Relaxed surfaces of SmNiB4 (Cmmm)

Miller indices refer to the conventional cell with roughly a = 7.6 Å, b = 8.6 Å, c = 7.6 Å. A slab's termination, or an adsorbate's site, needn't be the most stable one. Unless it was free, the lattice is the bulk crystal's, which may come from another functional.

A (111) slab (48 B, 12 Ni and 12 Sm atoms), relaxed in r2SCAN:
72
Lattice="5.7323 0 0 0.6804 9.5421 0 0 0 28.1313" pbc="T T F"
B 1.637 6.964 8.029
B 3.262 6.97 7.967
B 2.453 8.379 7.999
Sm 2.408 4.365 8.099
B 4.376 2.352 8.188
Ni 0.543 1.95 8.518
Ni 5.217 4.132 8.526
B 1.788 0.357 8.649
Sm 5.308 8.827 8.588
B 2.87 1.731 8.747
B 4.472 6.071 8.675
B 0.443 6.086 8.77
B 4.235 5.125 10.144
B 0.909 0.647 10.182
B 2.644 0.706 10.179
B 5.253 6.537 10.221
Ni 1.822 2.648 10.498
Ni 0.686 4.854 10.559
Sm 2.406 7.341 10.683
Sm 4.652 2.476 10.774
B 2.818 4.55 10.917
B 5.276 7.887 11.246
B 6.208 9.394 11.235
B 4.451 9.457 11.235
B 0.89 3.543 12.314
B 2.638 3.482 12.287
B 1.828 5.038 12.295
B 4.271 8.387 12.609
Sm 1.764 0.939 12.797
Ni 4.597 0.761 13.034
Sm 4.686 5.541 13.025
Ni 0.674 8.091 12.994
B 3.774 2.71 13.327
B 1.818 6.381 13.312
B 5.519 2.755 13.378
B 2.835 7.818 13.388
B 3.578 1.724 14.743
B 4.595 3.162 14.819
B 0.894 6.787 14.753
B 2.639 6.832 14.805
Ni 5.739 1.451 15.137
Sm 1.726 4.001 15.106
Ni 1.816 8.781 15.097
Sm 4.649 8.603 15.334
B 2.141 1.155 15.522
B 4.585 4.504 15.836
B 5.522 5.999 15.817
B 3.775 6.06 15.845
B 0.205 0.148 16.896
B 1.962 0.085 16.897
B 1.137 1.655 16.886
B 3.595 4.992 17.215
Sm 4.006 2.201 17.448
Sm 1.761 7.066 17.357
Ni 5.727 4.688 17.572
Ni 4.591 6.894 17.633
B 1.16 3.005 17.91
B 5.504 8.895 17.949
B 2.177 4.417 17.987
B 3.769 8.836 17.952
B 5.969 3.456 19.361
B 3.543 7.811 19.384
Sm 1.104 0.715 19.543
B 1.941 3.471 19.456
B 4.625 9.185 19.482
Ni 1.195 5.41 19.605
Ni 5.869 7.592 19.613
B 2.036 7.19 19.943
Sm 4.005 5.177 20.033
B 3.96 1.163 20.133
B 4.775 2.578 20.102
B 3.151 2.572 20.165

A (111) slab (48 B, 12 Ni and 12 Sm atoms), relaxed in r2SCAN:
72
Lattice="5.7323 0 0 0.6804 9.5421 0 0 0 27.799" pbc="T T F"
B 1.666 4.062 7.891
B 3.237 4.082 7.882
B 4.92 8.586 7.883
B 5.161 0.335 7.994
Sm 5.309 5.848 8.124
Ni 2.445 5.973 8.166
Sm 2.449 1.265 8.253
Ni 1.217 8.233 8.266
B 3.444 7.917 8.377
B 5.314 1.781 8.76
B 0.454 3.291 8.751
B 4.462 3.34 8.756
B 3.333 6.896 9.814
B 2.534 8.434 9.821
B 1.556 6.919 9.869
B 4.274 2.26 10.15
Sm 2.431 4.333 10.448
Ni 0.664 1.957 10.538
Ni 5.27 4.186 10.546
Sm 5.294 8.92 10.685
B 1.817 0.235 10.84
B 4.452 6.111 10.85
B 2.837 1.684 10.921
B 0.466 6.133 10.918
B 0.89 0.641 12.286
B 2.627 0.692 12.344
B 4.263 5.134 12.292
B 5.269 6.561 12.36
Ni 1.813 2.634 12.65
Sm 2.419 7.394 12.633
Ni 0.673 4.853 12.693
Sm 4.654 2.472 12.869
B 2.829 4.56 13.08
B 5.279 7.903 13.367
B 6.197 9.409 13.361
B 4.451 9.463 13.379
B 0.896 3.528 14.438
B 2.642 3.474 14.42
B 1.814 5.034 14.432
B 4.264 8.378 14.719
Sm 1.759 0.923 14.93
Ni 4.6 0.761 15.149
Ni 0.687 8.084 15.106
Sm 4.674 5.543 15.166
B 1.824 6.376 15.439
B 3.785 2.703 15.455
B 5.523 2.754 15.513
B 2.83 7.803 15.507
B 3.575 1.711 16.878
B 0.894 6.804 16.881
B 2.642 6.826 16.949
B 4.596 3.16 16.959
Sm 1.799 4.017 17.114
Ni 5.749 1.438 17.261
Ni 1.823 8.751 17.253
Sm 4.662 8.604 17.351
B 2.139 1.135 17.649
B 5.537 6.018 17.93
B 4.559 4.503 17.978
B 3.76 6.042 17.985
B 0.226 0.104 19.048
B 1.951 0.055 19.043
B 1.099 1.614 19.039
B 3.649 5.02 19.422
Sm 3.963 2.13 19.546
Ni 5.876 4.704 19.533
Ni 4.648 6.964 19.633
Sm 1.784 7.089 19.675
B 1.252 3.06 19.805
B 2.173 4.351 19.916
B 3.856 8.856 19.918
B 5.427 8.875 19.908

A (112) slab (64 B, 16 Ni and 16 Sm atoms), relaxed in r2SCAN with the first 35 atoms held:
96
Lattice="5.7323 0 0 1.3607 13.7201 0 0 0 27.815" pbc="T T F"
B 2.826 3.327 11.631
Sm 2.442 6.02 11.985
Sm 3.102 12.865 11.995
Ni 5.281 5.781 12.146
B 3.315 8.586 12.348
B 1.576 8.634 12.392
B 0.895 1.906 12.587
B 2.635 1.928 12.649
B 5.956 13.113 12.838
B 2.498 10.052 12.878
B 4.458 7.517 13.067
B 6.198 7.539 13.128
B 5.517 0.811 13.324
B 3.778 0.859 13.368
Ni 1.812 3.664 13.57
Sm 4.651 3.425 13.731
Sm 5.352 10.3 13.72
B 4.267 6.118 14.084
B 2.498 10.987 14.268
B 4.948 13.11 14.28
Ni 0.68 5.733 14.36
Ni 1.361 12.709 14.533
B 2.826 5.333 14.612
B 5.275 7.455 14.625
B 3.506 12.325 14.808
Sm 1.762 1.297 15.162
Sm 2.421 8.142 15.172
Ni 4.6 1.058 15.323
B 2.635 3.863 15.525
B 0.895 3.912 15.569
B 1.576 10.903 15.765
B 3.315 10.926 15.826
B 5.275 8.391 16.015
B 1.818 5.329 16.055
B 3.778 2.794 16.244
B 4.234 1.864 7.962
B 5.063 9.046 8.127
Ni 0.605 1.387 8.163
B 2.427 7.164 8.155
Ni 1.175 8.56 8.223
B 2.867 1.102 8.326
B 5.23 3.007 8.413
B 3.684 8.139 8.399
Sm 3.036 10.836 8.666
Sm 2.421 3.733 8.976
Ni 5.873 10.555 9.022
B 3.934 13.333 9.15
B 1.612 6.557 9.422
B 3.392 6.678 9.432
B 2.272 13.334 9.409
B 5.333 4.123 9.626
B 1.819 1.067 9.713
B 5.11 12.26 9.825
B 6.854 12.294 9.956
B 6.22 5.518 10.162
B 4.491 5.578 10.17
Ni 2.524 8.391 10.366
Sm 4.645 1.207 10.63
Sm 5.366 8.149 10.564
B 4.882 10.873 10.861
B 1.806 2.013 11.099
B 4.269 4.119 11.097
Ni 1.341 10.493 11.19
Ni 0.654 3.706 11.377
B 3.463 10.052 11.382
B 5.89 12.194 11.43
B 5.519 2.818 16.302
B 6.215 9.799 16.491
B 4.459 9.854 16.568
Sm 4.683 5.611 16.797
Sm 5.346 12.411 16.822
Ni 2.508 12.658 16.759
B 3.615 1.371 17.238
Ni 5.776 0.989 17.469
B 1.818 6.268 17.476
B 4.276 8.405 17.509
Ni 6.384 7.978 17.684
B 2.182 0.595 17.786
B 4.61 2.682 17.815
B 2.857 7.573 18.005
Sm 1.726 3.489 18.297
Sm 2.448 10.311 18.435
Ni 5.322 10.087 18.544
B 3.336 12.851 18.748
B 1.629 12.894 18.948
B 4.542 3.788 19.036
B 0.851 6.167 18.964
B 2.574 6.179 19.082
B 1.122 0.646 19.153
B 4.553 11.847 19.33
B 6.124 11.887 19.382
B 3.773 5.121 19.534
B 5.396 5.143 19.46
Sm 4.041 0.717 19.78
Ni 1.739 7.877 19.764
Sm 4.614 7.607 20.083
